Relaxed structures: Pnma ZrPtGe(101) on P-3m1 Ta2C(0001)

2 cells of ZrPtGe(101) on 10 of Ta2C(0001), with [010] along [5-4-10]; the film is strained by +4.9% and −1.8% in the plane and −1.1% along its normal. The learned potential PET-MAD placed the film on the substrate, for up to three pairs of terminations. DFT then relaxed up to 6 Å on each side of the interface, with the rest of the substrate held and the rest of the film rigid, and the same atoms of each slab alone.

The interface (30 C, 24 Ge, 24 Pt, 60 Ta and 24 Zr atoms), relaxed in r2SCAN+rVV10:
162
Lattice="-1.5513 8.0609 0 -9.3079 -5.3739 0 0 0 40.96" pbc="T T F"
Ta -7.755 -4.474 6.527
Ta -9.307 -1.787 6.527
Ta -6.204 -1.787 6.527
Ta -3.101 -1.787 6.527
Ta -7.755 0.9 6.527
Ta -4.653 0.9 6.527
Ta -1.55 0.9 6.527
Ta -6.204 3.587 6.527
Ta -3.101 3.587 6.527
Ta -1.55 6.274 6.527
C -9.303 -5.37 7.794
C -7.752 -2.683 7.794
C -4.649 -2.683 7.794
C -9.303 0.004 7.794
C -6.201 0.004 7.794
C -3.098 0.004 7.794
C -7.752 2.691 7.794
C -4.649 2.691 7.794
C -1.547 2.691 7.794
C -3.098 5.378 7.794
Ta -9.303 -3.579 9.039
Ta -6.2 -3.579 9.039
Ta -7.752 -0.892 9.039
Ta -4.649 -0.892 9.039
Ta -1.546 -0.892 9.039
Ta -9.303 1.795 9.039
Ta -6.2 1.795 9.039
Ta -3.098 1.795 9.039
Ta -4.649 4.482 9.039
Ta -1.546 4.482 9.039
Ta -7.757 -4.478 11.454
Ta -9.308 -1.791 11.454
Ta -6.205 -1.791 11.454
Ta -3.103 -1.791 11.454
Ta -7.757 0.896 11.454
Ta -4.654 0.896 11.454
Ta -1.551 0.896 11.454
Ta -6.205 3.583 11.454
Ta -3.103 3.583 11.454
Ta -1.551 6.269 11.454
C -7.757 -2.687 12.707
C -4.654 -2.687 12.707
C -9.308 0 12.707
C -6.205 0 12.707
C -3.103 0 12.707
C 0 0 12.707
C -7.757 2.687 12.707
C -4.654 2.687 12.707
C -1.551 2.687 12.707
C -3.103 5.374 12.707
Ta -9.308 -3.583 13.959
Ta -6.205 -3.583 13.959
Ta -7.757 -0.896 13.959
Ta -4.654 -0.896 13.959
Ta -1.551 -0.896 13.959
Ta -9.308 1.791 13.959
Ta -6.205 1.791 13.959
Ta -3.103 1.791 13.959
Ta -4.654 4.478 13.959
Ta -1.551 4.478 13.959
Ta -9.298 -1.789 16.392
Ta -6.204 -1.794 16.406
Ta -3.111 -1.787 16.415
Ta -7.763 0.907 16.379
Ta -4.643 0.907 16.393
Ta -1.555 0.882 16.407
Ta -9.307 3.581 16.403
Ta -6.215 3.613 16.405
Ta -3.099 3.579 16.404
Ta -1.564 6.276 16.412
C -9.297 -0.014 17.616
C -6.2 0.045 17.595
C -7.773 2.704 17.632
C -4.645 2.682 17.623
C -1.521 2.7 17.607
C -7.734 -2.688 17.658
C -4.67 -2.663 17.678
C -3.107 0.008 17.666
C -3.119 5.359 17.655
C -1.558 8.054 17.669
Ta -9.296 -3.576 18.841
Ta -6.234 1.826 18.835
Ta -7.695 -0.861 18.853
Ta -4.687 -0.831 18.874
Ta -9.3 1.743 18.899
Ta -3.011 1.822 18.917
Ta -4.661 4.437 18.888
Ta -1.548 4.471 18.891
Ta -3.123 7.102 18.936
Ta -7.745 4.445 19.002
Ge -8.08 -4.592 20.935
Pt -3.846 -2.043 20.98
Ge -9.115 -0.585 20.975
Pt -4.714 2.047 20.954
Pt -0.865 2.557 21.229
Pt -1.535 6.602 21.175
Zr -2.413 0.269 21.6
Zr -3.118 4.273 21.551
Zr -6.987 -2.242 21.747
Ge -6.267 3.884 21.66
Zr -7.694 1.569 21.75
Ge -5.26 -0.12 21.939
Ge -2.766 6.452 23.401
Zr -8.889 -4.674 23.523
Ge -2.041 2.418 23.485
Zr -9.68 -0.706 23.617
Zr -4.007 -1.986 23.76
Zr -4.812 2.032 23.768
Pt -6.544 -0.265 24.135
Pt -7.256 3.781 24.054
Ge -7.595 -2.516 24.493
Ge -8.38 1.557 24.468
Pt -2.321 0.274 24.744
Pt -3.166 4.347 24.703
Pt -1.342 6.593 25.613
Pt -0.557 2.555 25.653
Ge -4.557 -0.029 25.829
Ge -5.359 4.002 25.817
Pt -5.637 -2.265 26.222
Pt -6.413 1.765 26.222
Zr -8.188 -0.563 26.618
Zr -8.963 3.467 26.618
Zr -3.34 2.188 26.84
Zr -4.116 6.219 26.84
Ge -0.863 0.454 26.96
Ge -1.638 4.484 26.96
Ge -6.99 -2.435 28.352
Ge -7.765 1.595 28.352
Zr -5.285 -0.141 28.468
Zr -6.061 3.89 28.468
Zr -9.744 -2.76 28.693
Zr -10.52 1.271 28.693
Pt -2.222 0.291 29.083
Pt -2.998 4.321 29.083
Ge -4.062 2.068 29.522
Ge -4.838 6.098 29.522
Pt -8.115 -0.5 29.673
Pt -8.891 3.53 29.673
Pt -5.471 -2.316 30.609
Pt -6.246 1.715 30.609
Ge -0.32 0.478 30.784
Ge -1.096 4.508 30.784
Pt -2.172 2.262 31.314
Pt -2.948 6.292 31.314
Zr -3.78 -0.043 31.612
Zr -4.556 3.988 31.612
Zr -8.357 -2.664 31.69
Zr -9.132 1.366 31.69
Ge -6.647 -0.424 31.76
Ge -7.423 3.606 31.76
Zr -0.835 0.379 33.548
Zr -1.611 4.41 33.548
Zr -5.614 -2.335 33.669
Zr -6.39 1.696 33.669
Ge -3.206 2.152 33.731
Ge -3.982 6.182 33.731
Pt -7.975 -0.522 33.85
Pt -8.751 3.508 33.85
Pt -4.138 -0.071 34.168
Pt -4.914 3.959 34.168
Ge -8.818 -2.745 34.484
Ge -9.593 1.285 34.484

The strained slab of Pnma ZrPtGe(101) alone (24 Ge, 24 Pt and 24 Zr atoms), relaxed in r2SCAN+rVV10:
72
Lattice="-1.5513 8.0609 0 -9.3079 -5.3739 0 0 0 26.88" pbc="T T F"
Ge -8.522 -4.621 6.531
Ge -9.347 -0.475 6.589
Pt -4.691 2.024 6.945
Pt -3.39 -1.931 7.019
Pt -1.749 6.641 7.194
Ge -5.558 -0.232 7.335
Ge -6.237 3.939 7.343
Zr -2.297 0.558 7.397
Pt -0.553 2.672 7.389
Zr -3.022 4.183 7.431
Zr -8.021 1.797 7.505
Zr -6.98 -2.555 7.578
Zr -8.85 -4.705 9.379
Zr -9.611 -0.632 9.404
Ge -2.71 6.475 9.44
Zr -4.08 -1.959 9.48
Zr -4.907 2.037 9.474
Ge -1.963 2.449 9.466
Pt -6.529 -0.257 9.764
Pt -7.254 3.793 9.784
Ge -7.543 -2.494 10.309
Ge -8.296 1.567 10.278
Pt -3.308 4.318 10.341
Pt -2.513 0.262 10.351
Pt -9.777 -2.814 11.472
Pt -10.509 1.218 11.489
Ge -4.601 -0.028 11.608
Ge -5.37 4.002 11.614
Pt -5.604 -2.27 12.006
Pt -6.379 1.76 12.006
Zr -8.154 -0.568 12.402
Zr -8.93 3.462 12.402
Zr -3.307 2.183 12.624
Zr -4.082 6.214 12.624
Ge -0.829 0.449 12.744
Ge -1.605 4.479 12.744
Ge -6.956 -2.44 14.136
Ge -7.732 1.59 14.136
Zr -5.252 -0.146 14.252
Zr -6.028 3.885 14.252
Zr -9.711 -2.765 14.477
Zr -10.486 1.266 14.477
Pt -2.188 0.286 14.867
Pt -2.964 4.316 14.867
Ge -4.028 2.063 15.306
Ge -4.804 6.093 15.306
Pt -8.082 -0.506 15.457
Pt -8.857 3.525 15.457
Pt -5.437 -2.321 16.393
Pt -6.213 1.71 16.393
Ge -0.286 0.473 16.568
Ge -1.062 4.503 16.568
Pt -2.139 2.257 17.098
Pt -2.914 6.287 17.098
Zr -3.747 -0.048 17.396
Zr -4.522 3.983 17.396
Zr -8.323 -2.669 17.474
Ge -6.614 -0.429 17.544
Zr -9.099 1.361 17.474
Ge -7.389 3.601 17.544
Zr -0.801 0.374 19.332
Zr -1.577 4.405 19.332
Zr -5.581 -2.34 19.453
Zr -6.356 1.691 19.453
Ge -3.173 2.147 19.515
Ge -3.948 6.177 19.515
Pt -7.942 -0.527 19.634
Pt -8.717 3.503 19.634
Pt -4.104 -0.076 19.952
Pt -4.88 3.954 19.952
Ge -8.784 -2.75 20.268
Ge -9.56 1.28 20.268

The interface (30 C, 24 Ge, 24 Pt, 60 Ta and 24 Zr atoms), relaxed in r2SCAN+rVV10:
162
Lattice="-1.5513 8.0609 0 -9.3079 -5.3739 0 0 0 43.2" pbc="T T F"
Ta -7.755 -4.474 7.6
Ta -9.307 -1.787 7.6
Ta -6.204 -1.787 7.6
Ta -3.101 -1.787 7.6
Ta -7.755 0.9 7.6
Ta -4.653 0.9 7.6
Ta -1.55 0.9 7.6
Ta -6.204 3.587 7.6
Ta -3.101 3.587 7.6
Ta -1.55 6.274 7.6
C -9.303 -5.37 8.867
C -7.752 -2.683 8.867
C -4.649 -2.683 8.867
C -9.303 0.004 8.867
C -6.201 0.004 8.867
C -3.098 0.004 8.867
C -7.752 2.691 8.867
C -4.649 2.691 8.867
C -1.547 2.691 8.867
C -3.098 5.378 8.867
Ta -9.303 -3.579 10.112
Ta -6.2 -3.579 10.112
Ta -7.752 -0.892 10.112
Ta -4.649 -0.892 10.112
Ta -1.546 -0.892 10.112
Ta -9.303 1.795 10.112
Ta -6.2 1.795 10.112
Ta -3.098 1.795 10.112
Ta -4.649 4.482 10.112
Ta -1.546 4.482 10.112
Ta -7.757 -4.478 12.528
Ta -9.308 -1.791 12.528
Ta -6.205 -1.791 12.528
Ta -3.103 -1.791 12.528
Ta -7.757 0.896 12.528
Ta -4.654 0.896 12.528
Ta -1.551 0.896 12.528
Ta -6.205 3.583 12.528
Ta -3.103 3.583 12.528
Ta -1.551 6.269 12.528
C -7.757 -2.687 13.78
C -4.654 -2.687 13.78
C -9.308 0 13.78
C -6.205 0 13.78
C -3.103 0 13.78
C 0 0 13.78
C -7.757 2.687 13.78
C -4.654 2.687 13.78
C -1.551 2.687 13.78
C -3.103 5.374 13.78
Ta -9.308 -3.583 15.032
Ta -6.205 -3.583 15.032
Ta -7.757 -0.896 15.032
Ta -4.654 -0.896 15.032
Ta -1.551 -0.896 15.032
Ta -9.308 1.791 15.032
Ta -6.205 1.791 15.032
Ta -3.103 1.791 15.032
Ta -4.654 4.478 15.032
Ta -1.551 4.478 15.032
Ta -7.757 0.883 17.45
Ta -7.78 -4.48 17.476
Ta -9.303 -1.808 17.466
Ta -6.195 -1.798 17.499
Ta -3.13 -1.796 17.5
Ta -4.648 0.883 17.477
Ta -1.552 0.889 17.49
Ta -6.218 3.595 17.463
Ta -3.115 3.575 17.46
Ta -1.573 6.271 17.456
C -7.766 -2.696 18.728
C -9.304 -0.01 18.673
C -6.182 0.004 18.716
C -3.116 -0.011 18.737
C -0.018 0.011 18.747
C -7.774 2.669 18.669
C -4.652 2.683 18.693
C -1.534 2.686 18.705
C -3.138 5.351 18.701
C -4.67 -2.684 18.786
Ta -7.722 -0.881 19.938
Ta -9.318 1.76 19.924
Ta -6.225 1.802 19.906
Ta -3.055 1.787 19.942
Ta -1.56 4.492 19.885
Ta -7.78 4.41 19.967
Ta -4.665 4.435 19.994
Ta -3.126 7.107 19.955
Ta -9.307 -3.543 20.073
Ta -4.65 -0.874 20.078
Ge -9.304 -1.169 22.02
Pt -4.726 1.801 22.064
Ge -9.634 3.205 22.134
Pt -1.506 6.283 22.197
Pt -4.933 5.968 22.266
Zr -6.641 -2.249 22.442
Ge -6.213 3.768 22.366
Zr -1.878 0.422 22.495
Zr -7.669 1.155 22.531
Zr -2.888 3.825 22.494
Ge -4.872 -0.275 23.287
Pt -9.098 -3.05 23.584
Pt -8.014 3.391 24.206
Ge -2.847 6.11 24.339
Pt -7.247 -0.643 24.532
Ge -2.061 2.08 24.612
Pt -2.994 -0.211 25.039
Pt -3.72 3.896 25.108
Zr -4.684 -2.531 25.234
Zr -5.577 1.672 25.251
Zr -9.275 -5.209 25.521
Zr -10.056 -0.931 25.506
Ge -8.405 1.319 25.606
Ge -7.568 -2.851 25.683
Ge -4.398 -0.32 27.071
Ge -5.174 3.71 27.071
Zr -2.694 1.974 27.187
Zr -3.47 6.005 27.187
Zr -7.153 -0.645 27.411
Zr -7.929 3.386 27.411
Pt -8.939 -2.968 27.802
Pt -9.714 1.063 27.802
Ge -0.695 0.152 28.24
Ge -1.471 4.183 28.24
Pt -4.643 -2.43 28.458
Pt -5.418 1.6 28.458
Pt -2.996 -0.115 29.275
Pt -3.772 3.915 29.275
Ge -6.946 -2.698 29.487
Ge -7.722 1.333 29.487
Pt -8.792 -0.916 29.923
Pt -9.568 3.115 29.923
Zr -1.259 2.13 30.319
Zr -2.034 6.16 30.319
Zr -5.719 -0.493 30.541
Zr -6.495 3.538 30.541
Ge -4.017 1.803 30.661
Ge -4.793 5.834 30.661
Ge -0.097 0.267 32.066
Ge -0.872 4.297 32.066
Zr -7.707 -2.837 32.175
Zr -8.483 1.194 32.175
Zr -2.862 -0.078 32.436
Zr -3.637 3.953 32.436
Pt -4.58 -2.419 32.75
Pt -5.355 1.612 32.75
Ge -6.486 -0.645 33.162
Ge -7.262 3.385 33.162
Pt -1.17 2.197 33.425
Pt -1.945 6.227 33.425
Pt -8.75 -0.867 34.271
Pt -9.526 3.164 34.271
Pt -4.604 -0.38 34.779
Ge -3.562 1.865 34.805
Pt -5.38 3.651 34.779
Ge -4.337 5.895 34.805
Zr -6.152 -2.717 35.138
Zr -6.928 1.313 35.138
Zr -1.311 0.106 35.297
Zr -2.087 4.136 35.297
Ge -8.979 -2.973 35.675
Ge -9.755 1.057 35.675

The strained slab of Pnma ZrPtGe(101) alone (24 Ge, 24 Pt and 24 Zr atoms), relaxed in r2SCAN+rVV10:
72
Lattice="-1.5513 8.0609 0 -9.3079 -5.3739 0 0 0 26.88" pbc="T T F"
Ge -8.669 -0.893 6.724
Ge -9.447 3.137 6.724
Zr -6.353 -2.681 7.014
Zr -7.128 1.351 7.014
Zr -1.538 0.094 7.183
Zr -2.312 4.124 7.183
Ge -4.889 -0.41 7.41
Ge -5.664 3.621 7.41
Pt -3.923 1.826 7.567
Pt -4.699 5.857 7.567
Pt -9.191 -3.039 7.848
Pt -9.965 0.99 7.848
Pt -7.158 -0.745 8.944
Pt -7.936 3.286 8.944
Ge -1.983 2.068 9.127
Ge -2.759 6.099 9.126
Pt -3.028 -0.169 9.57
Pt -3.804 3.862 9.57
Zr -4.809 -2.493 9.882
Zr -5.584 1.537 9.882
Zr -9.236 -5.136 10.092
Zr -10.012 -1.106 10.092
Ge -7.595 -2.862 10.193
Ge -8.37 1.168 10.193
Ge -4.405 -0.354 11.634
Ge -5.181 3.676 11.634
Zr -2.701 1.941 11.75
Zr -3.477 5.971 11.75
Zr -7.16 -0.678 11.974
Zr -7.936 3.352 11.974
Pt -8.946 -3.002 12.365
Pt -9.721 1.029 12.365
Ge -0.702 0.119 12.803
Ge -1.478 4.149 12.803
Pt -4.65 -2.464 13.021
Pt -5.425 1.566 13.021
Pt -3.003 -0.149 13.838
Pt -3.779 3.882 13.838
Ge -6.953 -2.731 14.05
Ge -7.729 1.299 14.05
Pt -8.799 -0.95 14.486
Pt -9.575 3.081 14.486
Zr -1.266 2.096 14.882
Zr -2.042 6.127 14.882
Zr -5.726 -0.526 15.104
Zr -6.502 3.504 15.104
Ge -4.024 1.769 15.225
Ge -4.8 5.8 15.225
Ge -0.104 0.233 16.629
Ge -0.879 4.264 16.629
Zr -7.714 -2.871 16.738
Zr -8.49 1.16 16.738
Zr -2.869 -0.112 17
Zr -3.644 3.919 17
Pt -4.587 -2.452 17.313
Pt -5.362 1.578 17.313
Ge -6.493 -0.679 17.725
Ge -7.269 3.352 17.725
Pt -1.177 2.163 17.989
Pt -1.952 6.194 17.989
Pt -8.757 -0.9 18.834
Pt -9.533 3.13 18.834
Pt -4.612 -0.414 19.342
Pt -5.387 3.617 19.342
Ge -3.569 1.831 19.369
Ge -4.344 5.861 19.369
Zr -6.16 -2.751 19.702
Zr -6.935 1.279 19.702
Zr -1.318 0.072 19.86
Zr -2.094 4.103 19.86
Ge -8.986 -3.007 20.238
Ge -9.762 1.024 20.238

The interface (30 C, 24 Ge, 24 Pt, 60 Ta and 24 Zr atoms), relaxed in r2SCAN+rVV10:
162
Lattice="-1.5513 8.0609 0 -9.3079 -5.3739 0 0 0 43.2" pbc="T T F"
Ta -7.755 -4.474 7.41
Ta -9.307 -1.787 7.41
Ta -6.204 -1.787 7.41
Ta -3.101 -1.787 7.41
Ta -7.755 0.9 7.41
Ta -4.653 0.9 7.41
Ta -1.55 0.9 7.41
Ta -6.204 3.587 7.41
Ta -3.101 3.587 7.41
Ta -1.55 6.274 7.41
C -9.303 -5.37 8.676
C -7.752 -2.683 8.676
C -4.649 -2.683 8.676
C -9.303 0.004 8.676
C -6.201 0.004 8.676
C -3.098 0.004 8.676
C -7.752 2.691 8.676
C -4.649 2.691 8.676
C -1.547 2.691 8.676
C -3.098 5.378 8.676
Ta -9.303 -3.579 9.922
Ta -6.2 -3.579 9.922
Ta -7.752 -0.892 9.922
Ta -4.649 -0.892 9.922
Ta -1.546 -0.892 9.922
Ta -9.303 1.795 9.922
Ta -6.2 1.795 9.922
Ta -3.098 1.795 9.922
Ta -4.649 4.482 9.922
Ta -1.546 4.482 9.922
Ta -7.757 -4.478 12.337
Ta -9.308 -1.791 12.337
Ta -6.205 -1.791 12.337
Ta -3.103 -1.791 12.337
Ta -7.757 0.896 12.337
Ta -4.654 0.896 12.337
Ta -1.551 0.896 12.337
Ta -6.205 3.583 12.337
Ta -3.103 3.583 12.337
Ta -1.551 6.269 12.337
C -7.757 -2.687 13.589
C -4.654 -2.687 13.589
C -9.308 0 13.589
C -6.205 0 13.589
C -3.103 0 13.589
C 0 0 13.589
C -7.757 2.687 13.589
C -4.654 2.687 13.589
C -1.551 2.687 13.589
C -3.103 5.374 13.589
Ta -9.308 -3.583 14.842
Ta -6.205 -3.583 14.842
Ta -7.757 -0.896 14.842
Ta -4.654 -0.896 14.842
Ta -1.551 -0.896 14.842
Ta -9.308 1.791 14.842
Ta -6.205 1.791 14.842
Ta -3.103 1.791 14.842
Ta -4.654 4.478 14.842
Ta -1.551 4.478 14.842
Ta -3.103 3.563 17.249
Ta -7.769 -4.485 17.299
Ta -9.302 -1.773 17.302
Ta -6.229 -1.794 17.311
Ta -7.792 0.888 17.321
Ta -4.687 0.876 17.27
Ta -1.553 0.881 17.269
Ta -6.251 3.565 17.273
Ta -4.657 6.259 17.258
Ta -1.548 6.259 17.306
C -7.751 -2.668 18.548
C -4.664 -2.687 18.491
C -6.252 -0.032 18.548
C -3.109 -0.012 18.488
C -4.697 2.63 18.495
C -10.845 2.673 18.527
C -1.544 2.673 18.478
C -3.111 5.368 18.51
C -9.331 0.004 18.606
C -7.799 2.7 18.565
Ta -4.656 4.409 19.638
Ta -9.285 -3.587 19.716
Ta -3.087 1.771 19.734
Ta -6.181 -3.548 19.84
Ta -4.65 -0.881 19.758
Ta -1.541 -0.869 19.751
Ta -6.297 1.732 19.778
Ta -1.616 4.416 19.776
Ta -7.801 -0.915 19.924
Ta -9.331 1.785 19.879
Ge -5.511 5.503 21.746
Ge -4.723 1.433 21.794
Pt -2.933 -0.3 22.023
Pt -3.498 3.687 21.983
Ge -7.757 -3.282 22.061
Ge -8.408 0.775 22.312
Zr -1.253 1.94 22.306
Zr -1.947 6.03 22.306
Zr -6.752 3.214 22.529
Zr -6.011 -0.93 22.558
Ge -1.46 -0.203 24.071
Ge -2.177 3.857 24.109
Zr -8.711 -1.304 24.266
Zr -3.913 1.562 24.333
Zr -9.52 2.832 24.277
Zr -4.702 5.51 24.287
Pt -7.09 1.084 24.685
Pt -6.303 -2.959 24.811
Ge -5.208 -0.705 25.214
Ge -5.999 3.314 25.234
Pt -1.216 1.887 25.448
Pt -2.021 5.954 25.46
Pt -2.893 -0.41 26.29
Pt -3.668 3.632 26.311
Ge -8.246 -3.19 26.45
Ge -9.014 0.83 26.41
Pt -7.192 -0.944 26.901
Pt -7.98 3.063 26.91
Zr -4.629 -2.658 27.292
Zr -5.404 1.372 27.292
Zr -0.168 -0.035 27.514
Zr -0.944 3.995 27.514
Ge -2.646 1.699 27.634
Ge -3.422 5.73 27.634
Ge -5.827 -0.786 29.026
Ge -6.602 3.245 29.026
Zr -7.531 -3.08 29.142
Zr -8.307 0.95 29.142
Zr -3.072 -0.461 29.367
Zr -3.848 3.569 29.367
Pt -1.286 1.862 29.757
Pt -2.062 5.892 29.757
Ge -9.53 -1.258 30.196
Ge -10.306 2.772 30.196
Pt -4.807 -2.706 30.413
Pt -5.582 1.324 30.413
Pt -7.306 -0.929 31.25
Pt -8.082 3.102 31.25
Ge -3.235 1.673 31.446
Ge -4.011 5.704 31.446
Pt -1.421 -0.104 31.987
Pt -2.197 3.926 31.987
Zr -8.988 -3.208 32.274
Zr -9.764 0.823 32.274
Zr -4.511 -0.556 32.393
Zr -5.287 3.474 32.393
Ge -6.203 -2.828 32.518
Ge -6.979 1.202 32.518
Ge -0.841 3.987 34.136
Ge -1.616 8.017 34.136
Zr -2.737 1.79 34.238
Zr -3.513 5.821 34.238
Zr -7.238 -0.92 34.361
Zr -8.014 3.11 34.361
Pt -4.789 -2.703 34.552
Pt -5.564 1.327 34.552
Pt -8.647 -3.225 34.949
Pt -9.423 0.806 34.949
Ge -4.148 -0.501 35.364
Ge -4.924 3.529 35.364
Pt -1.768 -0.066 35.855
Pt -2.544 3.965 35.855

The strained slab of Pnma ZrPtGe(101) alone (24 Ge, 24 Pt and 24 Zr atoms), relaxed in r2SCAN+rVV10:
72
Lattice="-1.5513 8.0609 0 -9.3079 -5.3739 0 0 0 28" pbc="T T F"
Ge -4.753 1.285 6.761
Ge -5.528 5.316 6.761
Pt -3.107 -0.517 7.477
Pt -3.883 3.513 7.477
Zr -1.491 1.777 7.652
Zr -2.267 5.808 7.652
Ge -7.803 -3.273 7.838
Zr -6.075 -0.989 7.776
Ge -8.58 0.757 7.838
Zr -6.85 3.041 7.776
Ge -1.601 -0.325 9.398
Ge -2.376 3.706 9.398
Zr -4.155 1.365 9.5
Zr -4.931 5.396 9.5
Zr -8.936 -1.381 9.61
Zr -9.712 2.65 9.61
Pt -6.457 -3.112 10.049
Pt -7.233 0.919 10.049
Ge -5.429 -0.87 10.487
Ge -6.205 3.16 10.487
Pt -1.469 1.769 10.742
Pt -2.245 5.8 10.742
Pt -3.127 -0.552 11.544
Pt -3.903 3.478 11.544
Ge -8.463 -3.33 11.733
Ge -9.239 0.701 11.733
Pt -7.413 -1.091 12.187
Pt -8.189 2.939 12.187
Zr -5.617 1.23 12.585
Zr -6.392 5.26 12.585
Zr -0.38 -0.178 12.807
Zr -1.156 3.852 12.807
Ge -2.858 1.557 12.928
Ge -3.634 5.587 12.928
Ge -6.039 -0.928 14.319
Ge -6.815 3.102 14.319
Zr -7.743 -3.223 14.435
Zr -8.519 0.808 14.435
Zr -3.284 -0.604 14.66
Zr -4.06 3.426 14.66
Pt -1.499 1.719 15.051
Pt -2.274 5.75 15.051
Ge -9.742 -1.401 15.489
Ge -10.518 2.63 15.489
Pt -5.019 -2.849 15.707
Pt -5.795 1.182 15.707
Pt -7.519 -1.071 16.544
Pt -8.294 2.959 16.544
Ge -3.447 1.531 16.74
Ge -4.223 5.561 16.74
Pt -1.634 -0.247 17.28
Pt -2.409 3.784 17.28
Zr -9.201 -3.35 17.567
Zr -9.976 0.68 17.567
Zr -4.723 -0.699 17.686
Zr -5.499 3.332 17.686
Ge -6.415 -2.971 17.811
Ge -7.191 1.06 17.811
Ge -1.053 3.844 19.43
Ge -1.829 7.875 19.43
Zr -2.95 1.648 19.531
Zr -3.725 5.678 19.531
Zr -7.45 -1.063 19.654
Zr -8.226 2.968 19.654
Pt -5.001 -2.846 19.845
Pt -5.776 1.185 19.845
Pt -8.859 -3.367 20.243
Pt -9.635 0.663 20.243
Ge -4.36 -0.644 20.657
Ge -5.136 3.387 20.657
Pt -1.98 -0.209 21.149
Pt -2.756 3.822 21.149
